Relaxed point defects in Ni17Ti6Si3Ge4 (I4mm)

Each is one defect in a periodic cell, named by the atoms that it adds and removes. Nearby atoms may have rearranged, and its site needn't be the most stable one. Unless it was free, the lattice is the bulk crystal's, which may come from another functional.

One Ni vacancy (Ge16Ni67Si12Ti24), relaxed in PBEsol:
119
Lattice="-7.9325 -7.9325 0 7.9325 -7.9325 0 0 0 11.3146" pbc="T T T"
Ni 0 -7.932 0.396
Ni -2.092 -11.897 1.17
Ni 2.092 -11.897 1.17
Ni -3.965 -10.025 1.17
Ni 3.965 -10.025 1.17
Ni -3.965 -5.84 1.17
Ni 3.965 -5.84 1.17
Ni -2.092 -3.968 1.17
Ni 2.092 -3.968 1.17
Ni 0 -13.214 1.71
Ni 0 -10.51 1.694
Ni -5.281 -7.932 1.71
Ni -2.578 -7.932 1.694
Ni 2.578 -7.932 1.694
Ni 5.281 -7.932 1.71
Ni 0 -5.355 1.694
Ni 0 -2.651 1.71
Ti 0 0 2.141
Ge -2.013 -9.946 2.689
Ge 2.013 -9.946 2.689
Ti 0 -7.932 2.667
Ge -5.94 -5.94 2.669
Ge -2.013 -5.919 2.689
Ge 2.013 -5.919 2.689
Ge 5.94 -5.94 2.669
Ge -1.992 -1.992 2.669
Ge 1.992 -1.992 2.669
Ti -3.966 -3.966 3.231
Ti 3.966 -3.966 3.231
Ni -1.278 -11.907 3.658
Ni 1.278 -11.907 3.658
Ni -3.974 -9.21 3.658
Ni 3.974 -9.21 3.658
Ni -3.974 -6.655 3.658
Ni 3.974 -6.655 3.658
Ni -1.278 -3.958 3.658
Ni 1.278 -3.958 3.658
Ni 0 -14.008 4.185
Ni 0 -9.842 4.249
Ni -6.076 -7.932 4.185
Ni -1.909 -7.932 4.249
Ni 1.909 -7.932 4.249
Ni 6.076 -7.932 4.185
Ni 0 -6.023 4.249
Ni 0 -1.857 4.185
Ti -5.642 -5.642 5.449
Ti 5.642 -5.642 5.449
Ti -2.291 -2.291 5.449
Ti 2.291 -2.291 5.449
Si 0 -11.921 5.542
Ti -2.299 -10.231 5.476
Ti 2.299 -10.231 5.476
Si -3.989 -7.932 5.542
Si 0 -7.932 5.542
Si 3.989 -7.932 5.542
Ti -2.299 -5.634 5.476
Ti 2.299 -5.634 5.476
Si 0 -3.944 5.542
Si 0 0 5.515
Ni -3.966 -3.966 6.036
Ni 3.966 -3.966 6.036
Ni 0 -13.991 6.809
Ni 0 -9.815 6.828
Ni -6.059 -7.932 6.809
Ni -1.883 -7.932 6.828
Ni 1.883 -7.932 6.828
Ni 6.059 -7.932 6.809
Ni 0 -6.05 6.828
Ni 0 -1.874 6.809
Ni -1.367 -11.903 7.361
Ni 1.367 -11.903 7.361
Ni -3.971 -9.299 7.361
Ni 3.971 -9.299 7.361
Ni -3.971 -6.566 7.361
Ni 3.971 -6.566 7.361
Ni -1.367 -3.962 7.361
Ni 1.367 -3.962 7.361
Ge -1.96 -9.893 8.347
Ge 1.96 -9.893 8.347
Ge -5.977 -5.977 8.343
Ge -1.96 -5.972 8.347
Ge 1.96 -5.972 8.347
Ge 5.977 -5.977 8.343
Ti -3.966 -3.966 8.307
Ti 3.966 -3.966 8.307
Ge -1.955 -1.955 8.343
Ge 1.955 -1.955 8.343
Ti 0 -7.932 8.892
Ti 0 0 8.89
Ni 0 -13.22 9.341
Ni 0 -10.639 9.309
Ni -5.287 -7.932 9.341
Ni -2.707 -7.932 9.309
Ni 2.707 -7.932 9.309
Ni 5.287 -7.932 9.341
Ni 0 -5.226 9.309
Ni 0 -2.645 9.341
Ni -2.062 -11.921 9.912
Ni 2.062 -11.921 9.912
Ni -3.988 -9.995 9.912
Ni 3.988 -9.995 9.912
Ni -3.988 -5.87 9.912
Ni 3.988 -5.87 9.912
Ni -2.062 -3.944 9.912
Ni 2.062 -3.944 9.912
Ti -1.669 -9.601 11.122
Ti 1.669 -9.601 11.122
Ti -1.669 -6.264 11.122
Ti 1.669 -6.264 11.122
Si 0 -11.903 11.202
Si -3.97 -7.932 11.202
Si 3.97 -7.932 11.202
Ti -6.33 -6.33 11.181
Ti 6.33 -6.33 11.181
Si -3.966 -3.966 11.194
Si 0 -3.962 11.202
Si 3.966 -3.966 11.194
Ti -1.603 -1.603 11.181
Ti 1.603 -1.603 11.181
